Relaxed structures: AlAs/In0.4375Al0.4375Ga0.125P on GaAs(001)

Each layer is strained to the substrate's lattice, and an alloy is one quasirandom cell.

A superlattice of the two layers (Al35As24Ga2In11P24), relaxed in r2SCAN:
96
Lattice="7.9917 0 0 0 7.9917 0 0 0 33.9127" pbc="T T T"
Al 0.017 4.012 0.72
Al 0.016 7.975 0.72
Al 3.979 7.974 0.735
Al 3.979 4.011 0.76
As 6.004 4.014 2.134
As 5.998 7.971 2.125
As 1.987 3.997 2.171
As 1.994 7.988 2.161
Al 5.997 1.995 3.534
Al 1.994 1.995 3.572
Al 1.994 5.994 3.578
Al 5.997 5.994 3.568
As 4.005 1.997 4.97
As 7.981 1.996 4.976
As 3.999 5.994 4.984
As 7.989 5.994 4.989
Al 3.999 0.002 6.396
Al 7.988 0.002 6.397
Al 3.999 3.992 6.396
Al 7.988 3.992 6.397
As 1.996 0.001 7.809
As 5.995 0 7.813
As 1.997 3.994 7.812
As 5.994 3.995 7.816
Al 1.994 1.996 9.228
Al 5.997 1.996 9.229
Al 1.994 5.995 9.23
Al 5.997 5.995 9.23
As 3.996 1.99 10.634
As 3.997 6.001 10.64
As 7.991 1.998 10.652
As 7.99 5.994 10.657
Al 3.999 3.992 12.035
Al 3.998 0.003 12.065
Al 7.988 0.003 12.074
Al 7.988 3.992 12.076
As 2.002 0.004 13.483
As 5.989 0.01 13.497
As 2.02 3.992 13.462
As 5.971 3.986 13.476
Al 2.02 2.006 14.893
Al 5.968 2.006 14.927
Al 2.021 5.986 14.881
Al 5.969 5.986 14.887
As 0.002 5.906 16.235
As 0.016 2.084 16.274
As 3.992 6.01 16.337
As 3.974 1.982 16.375
Al 0.018 4.013 17.75
Al 3.98 4.013 17.752
In 0.02 7.973 17.794
Al 3.976 7.973 17.817
P 5.996 3.999 19.008
P 1.998 4.091 19.091
P 5.898 0.003 19.179
P 2.094 7.898 19.262
In 2.014 2.055 20.623
In 5.981 2.061 20.63
Al 2.013 5.936 20.595
In 5.98 5.937 20.631
P 0.117 5.893 22.023
P 3.875 5.874 22.046
P 0.005 2.098 22.146
P 3.995 2.102 22.172
Ga 0.043 4.031 23.501
Al 3.968 4.026 23.505
In 3.958 7.95 23.511
In 0.039 7.957 23.508
P 5.989 4.113 24.774
P 2.016 4.004 24.889
P 5.995 7.888 24.983
P 1.997 0.006 25.094
Ga 2.009 2.058 26.304
In 5.972 2.063 26.293
Al 2.011 5.948 26.294
Al 5.98 5.94 26.283
P 0 5.865 27.558
P 3.994 5.965 27.64
P 0.105 2.115 27.679
P 3.882 2.018 27.759
Al 0.037 4.031 29.042
Al 3.961 4.028 29.039
In 0.037 7.95 29.001
Al 3.957 7.954 29.001
P 5.994 3.997 30.278
P 5.89 7.991 30.34
P 2.001 4.117 30.408
P 2.102 7.873 30.47
In 2.017 2.013 31.845
In 5.974 2.015 31.845
Al 2.017 5.98 31.884
In 5.974 5.977 31.851
P 0.091 5.994 33.287
P 3.903 5.977 33.329
P 0 1.996 33.367
P 3.995 2.009 33.409
